Relaxed structures from a DFT study of the aqueous equilibrium [Zr(OH)4(H2O)2] + C2H8O7P2 ⇌ [Zr(C2H5O7P2)(OH)(H2O)4] + H2O; ligand, in any protonation state: 1-hydroxyethane-1,1-diphosphonate

They can include metastable forms and fragments. Learned potentials proposed many of the starting structures.

A dissolved species (2 C, 12 H, 11 O, 2 P and 1 Zr atoms, singlet), relaxed in B3LYP-D4 in a continuum of water:
28
pbc="F F F"
Zr 0.088 -1.849 -0.766
O -0.986 0.063 -0.802
P -0.583 1.473 -0.355
O 0.62 2.034 -1.057
O -1.803 2.472 -0.561
C -0.226 1.385 1.458
C -1.396 0.781 2.234
O 0.004 2.7 1.969
P 1.299 0.35 1.687
O 1.062 -0.937 0.866
O 1.669 0.151 3.109
O 2.446 1.2 0.96
H -1.581 -0.255 1.924
H -1.168 0.793 3.31
H -2.309 1.37 2.062
O 1.4 -3.231 -1.243
O -1.242 -2.896 0.217
O -0.979 -2.09 -2.763
O 1.491 -0.428 -2.084
H -2.665 2.159 -0.233
H 0.748 3.119 1.505
H 2.154 1.541 0.084
H 2.223 -3.311 -1.745
H -2.068 -2.789 0.709
H -1.53 -1.354 -3.08
H -0.461 -2.395 -3.527
H 1.35 0.528 -1.886
H 2.444 -0.585 -1.993

A dissolved species (2 C, 14 H, 12 O, 2 P and 1 Zr atoms, singlet), relaxed in B3LYP-D4 in a continuum of water:
31
pbc="F F F"
Zr -1.257 1.627 -1.526
O -0.814 -0.362 -0.974
P -0.882 -1.373 0.177
O -0.724 -2.83 -0.45
O -2.141 -1.265 0.979
C 0.624 -1.144 1.227
C 0.821 -2.348 2.153
O 0.465 0.053 2
P 2.071 -0.959 0.07
O 3.373 -1.236 0.978
O 1.955 -2.097 -0.898
O 2.162 0.454 -0.466
H -0.093 -2.52 2.743
H 1.651 -2.144 2.844
H 1.048 -3.262 1.59
O -2.225 1.171 -3.181
O -1.662 3.552 -1.491
O -2.816 1.228 0.018
O 0.75 1.427 -2.464
O 0.161 2.113 0.267
H -0.079 1.598 1.067
H -2.279 0.354 -3.695
H -1.584 4.293 -0.876
H 1.179 2.199 -2.868
H -3.12 1.912 0.636
H 3.669 -0.468 1.496
H -2.741 0.367 0.511
H 1.04 1.705 0.064
H 1.409 1.003 -1.831
H -0.146 -0.13 2.733
H 0.184 -2.919 -0.831

A dissolved species (2 C, 12 H, 11 O, 2 P and 1 Zr atoms, singlet), relaxed in B3LYP-D4 in a continuum of water:
28
pbc="F F F"
Zr -1.976 0.009 -0.39
O -0.89 -0.708 1.26
P 0.481 -0.934 1.941
O 0.476 -0.905 3.423
O 1.061 -2.332 1.432
C 1.591 0.334 1.174
C 1.218 1.732 1.674
O 2.926 -0.025 1.535
P 1.406 0.178 -0.661
O 0.016 0.706 -1.022
O 1.662 -1.25 -1.058
O 2.43 1.204 -1.321
H 1.359 1.784 2.763
H 0.173 1.974 1.44
H 1.866 2.484 1.198
O -2.613 1.717 0.336
O -3.617 -1.065 -0.288
O -1.039 -1.981 -1.409
O -2.423 0.523 -2.554
H 1.301 -2.29 0.473
H 3.513 0.728 1.355
H 3.354 0.9 -1.357
H -2.212 2.567 0.567
H -3.923 -1.95 -0.533
H -1.344 -2.178 -2.309
H -0.057 -1.924 -1.458
H -3.055 -0.02 -3.054
H -1.686 0.723 -3.156

A dissolved species (2 C, 12 H, 11 O, 2 P and 1 Zr atoms, singlet), relaxed in B3LYP-D4 in a continuum of water:
28
pbc="F F F"
Zr 1.256 -0.931 -0.458
O -0.494 0.156 -1.119
P -1.034 1.401 -0.391
O -2.442 1.797 -1.036
O -0.135 2.591 -0.459
C -1.43 0.83 1.332
C -1.736 2.013 2.242
O -2.6 0 1.27
P -0.004 -0.191 1.958
O -0.098 -1.528 1.149
O 1.253 0.409 1.253
O 0.005 -0.289 3.44
H -2.033 1.649 3.236
H -2.559 2.615 1.826
H -0.854 2.659 2.354
O 2.971 -1.767 -0.13
O 1.645 -1.093 -2.708
O 0.241 -2.846 -1.088
O 2.195 1.074 -1.089
H -3.119 1.098 -0.992
H -2.363 -0.86 0.883
H 3.884 -2.074 -0.104
H 2.058 -1.908 -3.039
H 0.895 -0.906 -3.298
H 0.668 -3.455 -1.713
H -0.147 -3.383 -0.377
H 2.42 1.133 -2.032
H 1.557 1.807 -0.911

A dissolved species (2 C, 14 H, 12 O, 2 P and 1 Zr atoms, singlet), relaxed in B3LYP-D4 in a continuum of water:
31
pbc="F F F"
Zr 1.428 -1.121 -0.071
O -0.678 -1.1 -0.407
P -1.78 -0.184 -0.956
O -3.14 -0.572 -0.198
O -2.036 -0.233 -2.418
C -1.379 1.516 -0.344
C -2.43 2.52 -0.817
O -1.401 1.497 1.087
P 0.31 2.021 -0.911
O 0.376 2.267 -2.375
O 1.281 0.989 -0.324
O 0.594 3.407 -0.157
H -2.457 2.575 -1.912
H -3.424 2.22 -0.454
H -2.199 3.519 -0.418
O 3.143 -1.317 0.929
O 2.239 -0.98 -1.919
O 0.682 -2.809 1.413
O 0.728 -0.078 2.018
O 1.379 -3.209 -1.057
H -3.059 -0.638 0.769
H -0.71 0.893 1.436
H 0.661 3.338 0.812
H 3.285 -1.41 1.881
H 2.341 -0.084 -2.272
H -0.265 -2.786 1.631
H 1.151 -2.892 2.259
H 0.6 -0.641 2.8
H 1.342 0.622 2.296
H 1.458 -3.998 -0.497
H 1.961 -3.328 -1.824

A dissolved species (2 C, 12 H, 11 O, 2 P and 1 Zr atoms, singlet), relaxed in B3LYP-D4 in a continuum of water:
28
pbc="F F F"
Zr 0.998 -0.007 -0.767
O 0.746 0.231 1.218
P -0.548 0.73 2.003
O -0.858 2.133 1.499
O -0.377 0.544 3.479
C -1.923 -0.373 1.353
C -2.13 -1.608 2.224
O -3.137 0.399 1.376
P -1.613 -0.889 -0.404
O -1.059 0.403 -1.11
O -0.273 -1.708 -0.423
O -2.808 -1.53 -1.013
H -2.95 -2.226 1.824
H -2.384 -1.307 3.25
H -1.218 -2.22 2.256
O 3.109 0.756 -0.645
O 1.123 0.459 -2.96
O 0.832 2.257 -0.55
O 2.266 -1.788 -1.184
H -2.918 1.309 1.109
H 3.925 0.323 -0.945
H 3.267 1.715 -0.641
H 1.955 0.761 -3.363
H 0.398 0.924 -3.411
H 0.165 2.406 0.193
H 0.493 2.725 -1.33
H 3.094 -1.781 -1.693
H 1.824 -2.639 -1.344

A dissolved species (2 C, 14 H, 12 O, 2 P and 1 Zr atoms, singlet), relaxed in B3LYP-D4 in a continuum of water:
31
pbc="F F F"
Zr -0.455 -0.893 0.636
O 0.454 1.129 1.126
P 0.915 2.009 -0.036
O 2.519 2.048 -0.063
O 0.434 3.428 -0.069
C 0.342 1.036 -1.503
C 1.074 1.354 -2.797
O 0.482 -0.323 -1.114
P -1.494 1.251 -1.583
O -1.88 0.573 -0.254
O -2.129 0.713 -2.819
O -1.802 2.822 -1.494
H 2.147 1.136 -2.692
H 0.957 2.416 -3.061
H 0.669 0.745 -3.619
O 0.674 -2.741 -0.243
O -1.513 -0.118 2.509
O -0.573 -2.719 2.181
O -2.03 -2.06 0.098
O 1.48 -1.104 1.936
H 2.943 1.191 0.123
H -1.142 3.285 -0.912
H 1.517 -2.533 -0.678
H 0.856 -3.46 0.385
H -2.315 -0.589 2.79
H -1.737 0.828 2.5
H -0.304 -2.547 3.097
H -1.471 -3.087 2.224
H -2.719 -1.593 -0.396
H 2.045 -0.317 1.863
H 2.056 -1.882 1.865

A dissolved species (2 C, 14 H, 12 O, 2 P and 1 Zr atoms, singlet), relaxed in B3LYP-D4 in a continuum of water:
31
pbc="F F F"
Zr -1.358 0.023 0.426
O 1.623 2.631 -0.937
P 0.976 1.331 -0.604
O -0.314 0.945 -1.378
O 0.48 1.14 0.864
C 2.12 -0.1 -0.932
C 3.572 0.204 -0.59
O 2.043 -0.422 -2.332
P 1.501 -1.567 0.013
O -0.033 -1.554 -0.147
O 2.071 -2.841 -0.766
O 1.96 -1.639 1.433
H 3.933 1.033 -1.215
H 4.206 -0.678 -0.773
H 3.671 0.491 0.466
O -3.043 -0.886 1.048
O -0.551 -0.974 2.39
O -2.317 -0.84 -1.494
O -2.654 1.78 -0.317
O -1.848 1.379 2.245
H 1.114 -0.358 -2.615
H 1.929 -2.815 -1.729
H -3.226 -1.003 1.991
H 0.399 -1.23 2.295
H -0.603 -0.373 3.15
H -3.285 -0.776 -1.555
H -1.961 -0.43 -2.301
H -3.574 1.818 -0.007
H -2.683 1.893 -1.281
H -2.782 1.595 2.398
H -1.364 2.222 2.254

A dissolved species with 12 outer waters (2 C, 36 H, 23 O, 2 P and 1 Zr atoms, singlet), relaxed in B3LYP-D4 in a continuum of water:
64
pbc="F F F"
Zr -1.029 -2.334 -0.579
O -1.998 -0.408 -0.069
P -1.444 0.972 0.336
O -0.445 1.492 -0.67
O -2.63 1.961 0.594
C -0.607 0.728 1.963
C -1.573 0.092 2.967
O -0.175 1.97 2.504
P 0.84 -0.413 1.712
O 0.332 -1.614 0.894
O 1.518 -0.751 2.994
O 1.871 0.406 0.808
H -1.901 -0.901 2.632
H -1.075 -0.011 3.941
H -2.458 0.733 3.089
O 0.127 -3.7 -1.409
O -2.172 -3.44 0.598
O -2.581 -2.288 -2.198
O 0.018 -0.827 -2.019
H -3.499 1.75 0.067
H 0.493 2.466 1.947
H 1.455 0.792 0.011
H 1.092 -3.704 -1.635
H -2.961 -3.255 1.128
H -2.862 -1.392 -2.526
H -2.3 -2.839 -2.976
H -0.082 0.103 -1.702
H 0.972 -0.923 -2.277
O 1.522 3.16 -1.368
H 1.309 3.818 -2.046
H 0.701 2.631 -1.218
O 1.619 3.582 1.392
H 2.51 3.26 1.672
H 1.637 3.553 0.411
O 2.802 -3.519 -1.866
H 3.173 -4.049 -2.588
H 2.853 -2.584 -2.176
O 4.105 2.682 2.183
H 3.999 1.881 2.758
H 4.573 2.363 1.397
O -1.337 -4.041 -3.825
H -0.692 -4.049 -3.081
H -0.851 -3.662 -4.574
O -4.601 -1.033 0.747
H -4.879 -1.837 0.283
H -3.65 -0.931 0.522
O -3.298 0.236 -2.895
H -2.465 0.737 -2.87
H -3.642 0.367 -3.793
O 2.618 -0.906 -2.708
H 3.01 -0.083 -2.306
H 2.746 -0.815 -3.665
O 3.602 1.364 -1.615
H 2.871 2.026 -1.562
H 3.832 1.183 -0.69
O -4.722 1.309 -0.711
H -4.917 0.477 -0.218
H -4.324 0.99 -1.553
O 3.764 0.525 3.828
H 4.49 -0.111 3.735
H 2.956 0.038 3.528
O 0.928 2.099 5.048
H 0.52 2.014 4.156
H 0.311 2.657 5.543

A dissolved species with 12 outer waters (2 C, 36 H, 23 O, 2 P and 1 Zr atoms, singlet), relaxed in B3LYP-D4 in a continuum of water:
64
pbc="F F F"
Zr 0.169 -1.104 -0.317
O -1.092 0.652 -0.199
P -0.842 2.129 0.159
O 0.19 2.773 -0.739
O -2.213 2.9 0.129
C -0.325 2.185 1.929
C -1.469 1.674 2.809
O -0.059 3.536 2.313
P 1.198 1.131 2.235
O 1.223 0.026 1.147
O 1.198 0.606 3.633
O 2.439 2.072 2.029
H -1.71 0.631 2.569
H -1.174 1.73 3.865
H -2.365 2.29 2.655
O 1.598 -2.308 -1.092
O -0.561 -2.368 1.033
O -1.308 -1.644 -1.799
O 1.113 0.405 -1.924
H -2.725 2.815 -0.747
H 0.716 3.871 1.834
H 2.654 2.397 1.069
H 2.055 -2.191 -1.94
H -0.888 -3.277 0.962
H -1.904 -1.011 -2.294
H -1.47 -2.598 -2.088
H 0.862 1.318 -1.651
H 2.106 0.41 -1.936
O -0.88 3.588 -3.182
H -1.825 3.45 -2.968
H -0.431 3.389 -2.329
O -0.435 1.07 -4.254
H -0.542 2.011 -3.97
H 0.188 0.702 -3.594
O -3.385 2.631 -2.172
H -4.33 2.834 -2.252
H -3.263 1.707 -2.51
O 3.776 0.614 -1.592
H 4.476 0.513 -2.255
H 3.938 -0.073 -0.895
O -2.689 -1.159 4.823
H -2.842 -1.83 5.504
H -1.809 -1.389 4.436
O 2.878 2.913 -0.325
H 3.261 2.161 -0.834
H 1.925 2.939 -0.576
O -1.62 -4.171 -2.363
H -1.566 -4.399 -3.303
H -0.788 -4.532 -1.955
O -2.698 0.16 -3.153
H -3.307 -0.216 -3.807
H -1.902 0.48 -3.669
O -0.232 -1.747 3.717
H 0.283 -0.904 3.726
H -0.354 -1.959 2.761
O 3.78 -1.24 0.412
H 3.152 -0.718 0.946
H 3.171 -1.836 -0.073
O 1.42 -3.69 4.777
H 0.839 -2.979 4.409
H 1.977 -3.238 5.428
O 0.719 -4.905 -1.187
H 0.61 -5.239 -0.284
H 1.088 -3.991 -1.083

A dissolved species with 12 outer waters (2 C, 38 H, 24 O, 2 P and 1 Zr atoms, singlet), relaxed in B3LYP-D4 in a continuum of water:
67
pbc="F F F"
Zr -0.714 -0.092 0.938
O 2.116 2.766 -0.264
P 1.585 1.399 0.019
O 0.349 0.953 -0.8
O 1.054 1.119 1.458
C 2.859 0.094 -0.305
C 4.223 0.476 0.264
O 3.005 -0.045 -1.722
P 2.274 -1.513 0.437
O 0.732 -1.531 0.32
O 2.823 -2.657 -0.492
O 2.751 -1.687 1.849
H 4.59 1.38 -0.244
H 4.948 -0.336 0.105
H 4.157 0.678 1.341
O -2.329 -1.19 1.615
O 0.172 -1.129 2.864
O -1.573 -0.932 -0.931
O -2.159 1.566 0.287
O -1.266 1.121 2.835
H 2.134 -0.077 -2.151
H 2.215 -2.89 -1.29
H -2.357 -1.38 2.564
H 1.119 -1.373 2.742
H 0.143 -0.523 3.622
H -2.539 -1.006 -1.144
H -1.063 -0.906 -1.782
H -3.099 1.317 0.478
H -2.105 1.829 -0.668
H -2.193 1.02 3.105
H -1.133 2.096 2.676
O -4.206 -1.219 -1.432
H -4.543 -0.643 -0.708
H -4.544 -0.839 -2.256
O -4.46 0.272 0.85
H -5.149 0.448 1.508
H -3.805 -0.345 1.274
O -1.424 2.314 -2.208
H -1.757 1.818 -2.971
H -0.666 1.779 -1.858
O -3.189 -3.414 0.251
H -2.889 -2.638 0.788
H -3.639 -2.991 -0.501
O 1.257 3.466 -2.835
H 0.289 3.442 -2.723
H 1.602 3.291 -1.929
O 1.187 -3.3 -2.373
H 0.765 -2.483 -2.732
H 0.491 -3.687 -1.792
O 1.272 1.027 -4.151
H 2.184 0.797 -4.382
H 1.332 1.888 -3.668
O 3.613 -0.181 4.031
H 3.028 0.608 4.037
H 3.334 -0.68 3.234
O -0.49 -4.026 -0.272
H -1.461 -3.889 -0.195
H -0.108 -3.189 0.063
O -1.062 3.642 1.925
H -1.462 3.206 1.147
H -0.143 3.813 1.664
O -0.204 -1.053 -3.242
H -0.77 -1.306 -3.987
H 0.318 -0.269 -3.557
O 1.896 2.05 3.852
H 1.134 1.991 4.448
H 1.553 1.751 2.975

A dissolved species with 12 outer waters (2 C, 38 H, 24 O, 2 P and 1 Zr atoms, singlet), relaxed in B3LYP-D4 in a continuum of water:
67
pbc="F F F"
Zr -0.59 -0.665 0.545
O 2.381 2.251 0.411
P 1.792 0.881 0.284
O 0.616 0.708 -0.712
O 1.147 0.283 1.563
C 3.039 -0.347 -0.324
C 4.444 -0.073 0.2
O 3.079 -0.267 -1.755
P 2.478 -2.045 0.184
O 0.941 -2.077 -0.002
O 3.101 -3.035 -0.881
O 2.955 -2.431 1.547
H 4.792 0.9 -0.176
H 5.144 -0.852 -0.141
H 4.456 -0.05 1.297
O -2.304 -1.805 0.664
O -0.188 -1.922 2.477
O -1.052 -1.407 -1.601
O -1.972 0.942 -0.367
O -1.571 0.43 2.26
H 2.175 -0.247 -2.127
H 2.643 -3.037 -1.787
H -2.565 -2.088 1.553
H 0.597 -2.478 2.335
H 0.039 -1.369 3.274
H -1.939 -1.195 -1.931
H -0.426 -1.119 -2.309
H -2.908 0.632 -0.43
H -1.698 1.142 -1.31
H -2.465 0.77 2.109
H -1.088 1.102 2.827
O -1.466 4.184 -2.437
H -2.247 4.689 -2.709
H -1.553 4.084 -1.46
O 0.606 -0.414 4.576
H 0.268 -0.605 5.464
H 0.375 0.526 4.393
O 0.656 3.795 1.913
H -0.144 3.795 1.339
H 1.329 3.3 1.387
O -1.414 1.485 -2.929
H -2.272 1.107 -3.234
H -1.5 2.469 -2.913
O -1.619 3.621 0.297
H -1.803 2.659 0.196
H -2.407 3.989 0.726
O 1.751 -3.124 -3.113
H 1.408 -2.222 -3.237
H 1.009 -3.616 -2.688
O -0.225 2.111 3.788
H 0.163 2.768 3.139
H -0.756 2.628 4.413
O 3.287 -1.055 3.912
H 2.381 -0.804 4.184
H 3.162 -1.507 3.047
O -4.219 -0.545 -0.683
H -3.626 -1.15 -0.152
H -5.064 -0.498 -0.213
O -0.009 -4.352 -1.365
H 0.214 -3.579 -0.801
H -0.956 -4.259 -1.543
O -3.786 0.149 -3.347
H -3.732 -0.653 -3.888
H -3.996 -0.167 -2.438
O 0.599 -0.301 -3.493
H -0.009 0.47 -3.37
H 0.544 -0.512 -4.438
